Relaxed structures: Fm-3m HoTe(100) on Pnma Sb2Se3(100)

8 cells of HoTe(100) on 3 of Sb2Se3(100), with [010] along [001]; the film is strained by −1.7% and −4.5% in the plane and +0.5% along its normal. The learned potential PET-MAD placed the film on the substrate, for up to three pairs of terminations. DFT then relaxed up to 6 Å on each side of the interface, with the rest of the substrate held and the rest of the film rigid, and the same atoms of each slab alone.

The interface (32 Ho, 48 Sb, 72 Se and 32 Te atoms), relaxed in r2SCAN+rVV10:
184
Lattice="0 11.6356 0 -11.9745 0 0 0 0 50.4" pbc="T T F"
Se -10.981 2.22 7.09
Se -6.989 2.22 7.09
Se -2.998 2.22 7.09
Se -8.986 5.281 7.907
Se -4.995 5.281 7.907
Se -1.004 5.281 7.907
Sb -8.989 0.526 7.962
Sb -4.997 0.526 7.962
Sb -1.006 0.526 7.962
Se -10.977 10.084 9.086
Se -6.986 10.084 9.086
Se -2.994 10.084 9.086
Sb -10.982 4.043 9.152
Sb -6.991 4.043 9.152
Sb -2.999 4.043 9.152
Sb -8.986 7.879 10.069
Sb -4.995 7.879 10.069
Sb -1.004 7.879 10.069
Se -8.983 1.492 10.34
Se -4.991 1.492 10.34
Se -1 1.492 10.34
Se -10.981 6.416 11.171
Se -6.989 6.416 11.171
Se -2.998 6.416 11.171
Sb -10.982 11.212 11.415
Sb -6.99 11.212 11.415
Sb -2.999 11.212 11.415
Se -8.981 9.385 12.24
Se -4.989 9.385 12.24
Se -0.998 9.385 12.24
Se -10.977 3.567 13.194
Se -6.985 3.567 13.194
Se -2.994 3.567 13.194
Sb -8.981 5.378 13.973
Sb -4.989 5.378 13.973
Sb -0.998 5.378 13.973
Se -8.981 0.633 14.185
Se -4.989 0.633 14.185
Se -0.998 0.633 14.185
Se -10.977 7.304 15.075
Se -6.985 7.304 15.075
Se -2.994 7.304 15.075
Sb -10.977 1.996 15.355
Sb -6.985 1.996 15.355
Sb -2.994 1.996 15.355
Sb -8.981 9.64 16.075
Sb -4.989 9.64 16.075
Sb -0.998 9.64 16.075
Se -8.981 4.331 16.355
Se -4.989 4.331 16.355
Se -0.998 4.331 16.355
Se -10.977 11.002 17.245
Se -6.985 11.002 17.245
Se -2.994 11.002 17.245
Sb -10.977 6.258 17.457
Sb -6.985 6.258 17.457
Sb -2.994 6.258 17.457
Se -8.981 8.068 18.236
Se -4.989 8.068 18.236
Se -0.998 8.068 18.236
Se -10.977 2.251 19.191
Se -6.985 2.251 19.191
Se -2.994 2.251 19.191
Sb -8.981 0.44 19.97
Sb -4.989 0.44 19.97
Sb -0.998 0.44 19.97
Se -8.981 5.184 20.182
Se -4.989 5.184 20.182
Se -0.998 5.184 20.182
Se -10.977 10.149 21.071
Se -6.985 10.149 21.071
Se -2.994 10.149 21.071
Sb -10.977 3.822 21.352
Sb -6.985 3.822 21.352
Sb -2.994 3.822 21.352
Sb -8.981 7.814 22.071
Sb -4.989 7.814 22.071
Sb -0.998 7.814 22.071
Se -8.981 1.487 22.352
Se -4.989 1.487 22.352
Se -0.998 1.487 22.352
Se -10.977 6.451 23.241
Se -6.985 6.451 23.241
Se -2.994 6.451 23.241
Sb -10.977 11.196 23.453
Sb -6.985 11.196 23.453
Sb -2.994 11.196 23.453
Se -8.981 9.385 24.233
Se -4.989 9.385 24.233
Se -0.998 9.385 24.233
Se -6.783 3.51 25.111
Se -10.898 3.697 25.091
Se -2.951 3.501 25.176
Sb -4.838 5.382 25.946
Se -0.843 0.825 26.031
Sb -8.951 5.59 25.966
Sb -0.784 5.593 26.008
Se -8.968 0.798 26.158
Se -4.703 0.417 26.456
Se -2.873 7.381 26.948
Se -10.857 7.064 27.096
Se -6.875 7.256 27.09
Sb -10.903 2.365 27.309
Sb -2.902 2.12 27.353
Sb -6.907 2.321 27.371
Sb -9.499 10.246 27.63
Sb -0.441 10.33 27.574
Se -8.824 4.127 28.219
Se -4.808 4.306 28.347
Sb -4.811 10.211 28.441
Sb -0.207 4.839 29.006
Sb -2.554 6.432 29.305
Sb -6.96 6.196 29.414
Se -10.936 11.518 29.433
Se -6.908 11.276 29.519
Se -9.048 7.965 29.924
Se -0.773 8.362 29.958
Se -3.153 11.481 29.968
Se -1.614 3.074 30.373
Se -5.327 7.918 30.635
Ho -7.488 9.572 31.546
Ho -10.954 7.032 31.62
Ho -1.989 9.867 31.874
Te -4.919 4.06 32.658
Te -7.822 0.906 32.889
Ho -1.868 3.963 32.901
Te -10.77 4.157 32.898
Te -10.911 9.774 33.045
Te -1.805 0.963 33.242
Te -1.89 7.003 33.168
Te -8.041 6.943 33.291
Ho -4.987 6.963 33.293
Te -4.805 9.937 33.281
Ho -10.728 1.157 33.473
Ho -4.861 1.23 33.525
Ho -7.824 3.899 33.577
Ho -4.878 3.977 35.82
Ho -7.877 1.174 35.941
Ho -10.739 3.968 35.968
Ho -10.814 9.82 36.056
Ho -1.901 1.127 36.202
Te -1.833 4.036 36.165
Ho -7.85 6.931 36.22
Ho -1.828 6.955 36.17
Ho -4.847 9.848 36.235
Te -4.838 6.881 36.424
Te -10.841 1.092 36.542
Te -7.844 9.88 36.544
Te -4.895 1.147 36.593
Te -7.799 4.019 36.63
Te -10.833 6.896 36.598
Te -1.834 9.848 36.556
Te -7.836 1.103 39.258
Te -1.849 1.103 39.258
Te -10.83 4.012 39.258
Te -4.842 4.012 39.258
Te -7.836 6.921 39.258
Te -1.849 6.921 39.258
Te -10.83 9.83 39.258
Te -4.842 9.83 39.258
Ho -10.828 1.102 40.112
Ho -4.841 1.102 40.112
Ho -7.834 4.011 40.112
Ho -1.847 4.011 40.112
Ho -10.828 6.92 40.112
Ho -4.841 6.92 40.112
Ho -7.834 9.829 40.112
Ho -1.847 9.829 40.112
Ho -7.838 1.104 42.338
Ho -1.851 1.104 42.338
Ho -10.831 4.013 42.338
Ho -4.844 4.013 42.338
Ho -7.838 6.922 42.338
Ho -1.851 6.922 42.338
Ho -10.831 9.831 42.338
Ho -4.844 9.831 42.338
Te -10.83 1.106 43.228
Te -4.843 1.106 43.228
Te -7.836 4.015 43.228
Te -1.849 4.015 43.228
Te -10.83 6.924 43.228
Te -4.843 6.924 43.228
Te -7.836 9.832 43.228
Te -1.849 9.832 43.228

The strained slab of Fm-3m HoTe(100) alone (32 Ho and 32 Te atoms), relaxed in r2SCAN+rVV10:
64
Lattice="0 11.6356 0 -11.9745 0 0 0 0 24" pbc="T T F"
Te -7.747 1.372 6.823
Te -1.76 1.372 6.823
Te -10.741 4.281 6.823
Te -4.754 4.281 6.823
Te -7.747 7.19 6.823
Te -1.76 7.19 6.823
Te -10.741 10.099 6.823
Te -4.754 10.099 6.823
Ho -10.741 1.373 7.622
Ho -4.754 1.373 7.622
Ho -7.747 4.281 7.622
Ho -1.76 4.281 7.622
Ho -10.741 7.19 7.622
Ho -4.754 7.19 7.622
Ho -7.747 10.099 7.622
Ho -1.76 10.099 7.622
Ho -7.746 1.373 9.927
Ho -1.759 1.373 9.927
Ho -10.74 4.281 9.927
Ho -4.753 4.281 9.927
Ho -7.746 7.19 9.927
Ho -1.759 7.19 9.927
Ho -10.74 10.099 9.927
Ho -4.753 10.099 9.927
Te -10.74 1.373 10.645
Te -4.753 1.373 10.645
Te -7.747 4.282 10.645
Te -1.759 4.282 10.645
Te -10.74 7.191 10.645
Te -4.753 7.191 10.645
Te -7.747 10.1 10.645
Te -1.759 10.1 10.645
Te -7.747 1.377 13.276
Te -1.76 1.377 13.276
Te -10.741 4.286 13.276
Te -4.754 4.286 13.276
Te -7.747 7.195 13.276
Te -1.76 7.195 13.276
Te -10.741 10.104 13.276
Te -4.754 10.104 13.276
Ho -10.739 1.376 14.13
Ho -4.752 1.376 14.13
Ho -7.746 4.285 14.13
Ho -1.759 4.285 14.13
Ho -10.739 7.194 14.13
Ho -4.752 7.194 14.13
Ho -7.746 10.103 14.13
Ho -1.759 10.103 14.13
Ho -7.749 1.378 16.356
Ho -1.762 1.378 16.356
Ho -10.743 4.287 16.356
Ho -4.756 4.287 16.356
Ho -7.749 7.196 16.356
Ho -1.762 7.196 16.356
Ho -10.743 10.105 16.356
Ho -4.756 10.105 16.356
Te -10.742 1.38 17.246
Te -4.754 1.38 17.246
Te -7.748 4.289 17.246
Te -1.761 4.289 17.246
Te -10.742 7.198 17.246
Te -4.754 7.198 17.246
Te -7.748 10.107 17.246
Te -1.761 10.107 17.246
